Relaxed crystal structures

CaHf4N6 (C2/m), relaxed in r2SCAN:
{"group": "C2/m", "cell": {"a": 5.522, "b": 9.948, "c": 5.502, "beta": 108.81}, "sites": [["Ca", "2c", 0, 0, 0.5], ["Hf", "4g", 0, 0.1659, 0], ["Hf", "4h", 0, 0.6603, 0.5], ["N", "4i", 0.2496, 0, 0.2504], ["N", "8j", 0.2588, 0.3063, 0.2542]]}

Hf2CuN (Cmcm), relaxed in r2SCAN:
{"group": "Cmcm", "cell": {"a": 3.196, "b": 16.365, "c": 4.397}, "sites": [["Hf", "4c", 0, 0.0995, 0.25], ["Hf", "4c", 0, 0.292, 0.25], ["Cu", "4c", 0, 0.46, 0.25], ["N", "4c", 0, 0.6962, 0.25]]}

Hf2CuN (P63/mmc), relaxed in r2SCAN:
{"group": "P6_3/mmc", "cell": {"a": 3.201, "c": 13.415}, "sites": [["Hf", "4f", "1/3", "2/3", 0.5955], ["Cu", "2c", "1/3", "2/3", 0.25], ["N", "2a", 0, 0, 0]]}

Hf2CuN (Cmcm), relaxed in PBEsol:
{"group": "Cmcm", "cell": {"a": 3.172, "b": 16.234, "c": 4.385}, "sites": [["Hf", "4c", 0, 0.0991, 0.25], ["Hf", "4c", 0, 0.2913, 0.25], ["Cu", "4c", 0, 0.4594, 0.25], ["N", "4c", 0, 0.6957, 0.25]]}
